Relaxed structures from a DFT study of the aqueous cleavage of the Si-N bond of Si(NH2)3-NH2 (a cluster model of silicon nitride) by water (helped by acetic acid); 3 further explicit waters

They can include metastable forms and fragments. Learned potentials proposed many of the starting structures.

The reactants' complex (2 C, 20 H, 4 N, 6 O and 1 Si atoms, singlet), relaxed in B3LYP-D4 in a continuum of water:
33
pbc="F F F"
N 1.77 2.517 0.566
Si 1.699 1.118 -0.417
N 3.132 0.722 -1.218
N 0.413 1.062 -1.541
N 1.248 -0.166 0.81
O -0.399 -1.66 -2.113
C -3.321 0.515 -0.104
C -2.284 -0.413 0.496
O -2.224 -1.608 0.079
O -1.49 0.059 1.366
O -0.681 -3.401 1.384
O 1.43 -2.786 -0.323
O -0.981 2.75 1.63
H 1.916 3.412 0.099
H 2.336 2.489 1.416
H 3.2 -0.054 -1.873
H 4.041 0.996 -0.853
H 0.232 -0.128 1.079
H -0.518 1.332 -1.22
H 1.791 -0.093 1.678
H 1.411 -1.129 0.43
H -0.081 -0.733 -1.997
H -1.113 -1.733 -1.446
H -4.139 -0.043 -0.579
H -2.824 1.128 -0.875
H -3.719 1.202 0.657
H 0.586 1.468 -2.461
H -0.509 -3.065 2.276
H -1.251 -2.705 0.954
H 0.868 -2.482 -1.074
H 0.767 -3.128 0.323
H -1.253 1.805 1.545
H -0.055 2.751 1.302

The products' complex (2 C, 20 H, 4 N, 6 O and 1 Si atoms, singlet), relaxed in B3LYP-D4 in a continuum of water:
33
pbc="F F F"
N -2.425 1.389 -1.312
Si -0.753 1.281 -0.965
N -0.728 3.259 -0.721
N -0.828 -0.647 -1.145
N -2.648 -1.78 0.857
O 0.368 1.447 -2.19
C 1.615 -3.254 1.902
C 1.3 -1.998 1.109
O 0.698 -1.055 1.7
O 1.619 -1.971 -0.119
O 2.696 0.233 -1.343
O -0.101 1.186 0.568
O 2.473 2.199 0.676
H -2.949 2.257 -1.365
H -3.009 0.585 -1.522
H -1.343 3.583 0.032
H 0.216 3.576 -0.484
H -1.511 -1.084 -0.478
H -1.104 -0.924 -2.091
H -2.119 -1.788 1.732
H -3.475 -1.202 1.021
H 0.083 -1.097 -0.957
H 1.219 0.972 -2.024
H 2.534 -3.735 1.537
H 0.783 -3.965 1.758
H 1.697 -3.04 2.977
H 2.855 2.003 1.545
H 2.322 -0.561 -0.886
H -2.984 -2.734 0.71
H 0.174 0.294 0.937
H -1 3.765 -1.569
H 2.795 0.897 -0.627
H 1.531 1.909 0.739

An intermediate (2 C, 20 H, 4 N, 6 O and 1 Si atoms, singlet), relaxed in B3LYP-D4 in a continuum of water:
33
pbc="F F F"
N 2.376 -0.186 0.849
Si 0.706 -0.414 1.327
N 0.126 -0.23 2.932
N 1.094 -2.328 1.687
N 0.317 1.449 0.93
O 0.623 1.668 -2.154
C -3.792 2.029 -1.536
C -2.647 1.453 -0.722
O -1.875 0.626 -1.314
O -2.494 1.81 0.476
O -0.319 -0.954 0.124
O 0.495 -2.574 -1.9
O 2.404 -0.491 -1.977
H 2.761 0.755 0.922
H 3.075 -0.841 1.196
H -0.25 0.639 3.298
H 0.093 -0.975 3.62
H 1.751 -2.481 2.458
H 0.239 -2.842 1.92
H 0.746 2.104 1.591
H 0.64 1.711 -0.012
H 2.45 -0.404 -0.987
H -0.259 1.289 -1.961
H -3.378 2.602 -2.382
H -4.434 2.684 -0.933
H -4.392 1.211 -1.963
H -0.897 -0.305 -0.375
H 1.49 -2.793 0.864
H 1.829 -1.277 -2.102
H 0.162 -2.059 -1.121
H 0.834 -3.402 -1.528
H -0.709 1.628 0.925
H 1.236 0.896 -2.155

An intermediate (2 C, 20 H, 4 N, 6 O and 1 Si atoms, singlet), relaxed in B3LYP-D4 in a continuum of water:
33
pbc="F F F"
N -1.392 2.423 -0.339
Si -0.068 1.513 -1.032
N -1.291 0.043 -1.457
N 1.17 2.983 -0.555
N 0.42 1.616 -2.673
O 0.796 0.566 0.033
C 0.422 -4.327 -0.314
C 0.295 -2.854 -0.652
O 0.479 -2.023 0.3
O 0.017 -2.498 -1.826
O -1.716 1.718 2.435
O 0.883 0.648 2.793
O 0.805 -2.175 2.946
H -2.334 2.216 -0.67
H -1.299 3.435 -0.265
H -0.792 -0.833 -1.719
H -1.876 -0.204 -0.652
H 0.983 3.865 -1.044
H 2.142 2.732 -0.76
H 0.057 1.019 -3.41
H 1.107 2.275 -3.027
H 1.134 3.189 0.448
H 0.635 -0.422 0.057
H 1.432 -4.526 0.078
H -0.292 -4.582 0.485
H 0.236 -4.963 -1.189
H 0.664 -2.246 1.963
H -0.85 1.324 2.678
H -1.604 1.953 1.48
H 0.933 0.713 1.811
H -1.936 0.267 -2.221
H 0.847 -0.322 2.955
H -0.008 -2.521 3.343

An intermediate (2 C, 20 H, 4 N, 6 O and 1 Si atoms, singlet), relaxed in B3LYP-D4 in a continuum of water:
33
pbc="F F F"
N 1.647 -2.669 0.827
Si 0.443 -1.48 1.175
N 0.165 -0.8 2.737
N -0.885 -2.91 1.569
N -0.585 -0.917 -0.131
O 2.541 0.247 -1.578
C -1.759 2.375 -3.05
C -0.537 2.166 -2.173
O 0.38 1.404 -2.593
O -0.525 2.746 -1.043
O 1.698 -0.126 0.842
O -2.292 1.207 0.633
O 0.994 2.346 1.087
H 1.517 -3.655 1.034
H 2.633 -2.423 0.838
H -0.354 -1.287 3.462
H 0.823 -0.141 3.144
H -1 -3.567 0.79
H -1.816 -2.528 1.767
H 2.082 -0.086 -0.097
H -1.205 -1.595 -0.571
H 1.736 0.723 -1.936
H 1.396 0.829 1.019
H -1.555 2.12 -4.099
H -2.56 1.714 -2.68
H -2.124 3.41 -2.974
H 2.634 -0.547 -2.126
H -0.621 -3.472 2.385
H 0.367 2.494 1.812
H -1.847 1.904 0.113
H -1.725 0.412 0.44
H -0.13 -0.382 -0.87
H 0.462 2.491 0.249

An intermediate (2 C, 20 H, 4 N, 6 O and 1 Si atoms, singlet), relaxed in B3LYP-D4 in a continuum of water:
33
pbc="F F F"
N -2.115 0.002 -1.584
Si -0.773 -0.867 -0.956
N -0.886 -2.545 -0.453
N 0.801 -0.109 -0.838
N -0.307 -1.45 -2.807
O 0.388 -1.163 2.655
C 0.849 3.732 1.937
C 0.436 2.28 1.795
O 1.243 1.372 2.127
O -0.725 2.06 1.308
O -1.235 -0.324 0.76
O 0.591 2.543 -1.766
O 1.501 -3.057 0.934
H -2.239 0.218 -2.568
H -2.692 0.592 -0.992
H -1.004 -3.255 -1.174
H -1.557 -2.74 0.29
H 1.15 0.085 0.101
H 1.566 -0.487 -1.395
H -1.083 -1.934 -3.272
H 0.492 -2.092 -2.831
H 0.926 -1.818 2.153
H 0.803 -0.277 2.495
H 0.025 4.326 2.36
H 1.06 4.132 0.931
H 1.749 3.837 2.557
H 0.647 1.6 -1.447
H -0.73 -0.789 1.496
H -1.046 0.698 0.978
H 0.094 2.994 -1.067
H -0.057 -0.657 -3.409
H 1.462 -3.957 1.289
H 0.666 -2.952 0.394

An intermediate (2 C, 20 H, 4 N, 6 O and 1 Si atoms, singlet), relaxed in B3LYP-D4 in a continuum of water:
33
pbc="F F F"
N -2.131 0.012 -1.585
Si -0.813 -0.859 -0.884
N -0.927 -2.57 -0.463
N 0.803 -0.16 -0.853
N -0.357 -1.468 -2.812
O 0.52 -1.218 2.731
C 0.833 3.771 1.986
C 0.499 2.321 1.781
O 1.287 1.408 2.04
O -0.7 2.116 1.281
O -1.237 -0.306 0.735
O 0.667 2.486 -1.753
O 1.445 -3.108 0.894
H -2.209 0.23 -2.573
H -2.661 0.666 -1.017
H -1.053 -3.254 -1.207
H -1.601 -2.781 0.274
H 1.184 0.017 0.076
H 1.533 -0.578 -1.426
H -1.149 -1.927 -3.272
H 0.423 -2.132 -2.845
H 0.966 -1.875 2.148
H 0.899 -0.346 2.492
H 0.015 4.277 2.52
H 0.927 4.251 0.998
H 1.775 3.88 2.536
H 0.696 1.536 -1.441
H -0.756 -0.764 1.457
H -0.896 1.113 1.07
H 0.116 2.933 -1.094
H -0.09 -0.679 -3.407
H 1.39 -4.007 1.251
H 0.602 -2.984 0.363

An intermediate (2 C, 20 H, 4 N, 6 O and 1 Si atoms, singlet), relaxed in B3LYP-D4 in a continuum of water:
33
pbc="F F F"
N 0.656 1.793 -0.385
Si -0.644 0.897 0.457
N -1.989 1.736 1.129
N -1.616 0.912 -1.324
N -0.592 -0.853 0.307
O 2.664 -0.446 1.923
C 2.512 -1.372 -3.499
C 1.604 -0.42 -2.769
O 2.154 0.154 -1.726
O 0.439 -0.206 -3.121
O -1.128 -0.785 3.837
O 0.237 0.806 1.988
O -2.747 -1.867 1.75
H 1.317 2.249 0.244
H 0.353 2.497 -1.062
H -2.844 1.962 0.632
H -2.086 1.866 2.132
H -0.996 0.549 -2.066
H -1.916 1.847 -1.613
H -0.624 -1.261 -0.625
H 0.153 -1.313 0.83
H 1.784 0.004 1.974
H -2.712 -2.833 1.674
H 2.783 -2.199 -2.823
H 2.021 -1.772 -4.394
H 3.445 -0.858 -3.776
H 1.495 0.826 -1.2
H -1.761 -1.235 3.239
H -0.612 -0.213 3.224
H 2.747 -0.919 2.764
H 0.368 1.66 2.425
H -2.004 -1.534 1.165
H -2.457 0.327 -1.313
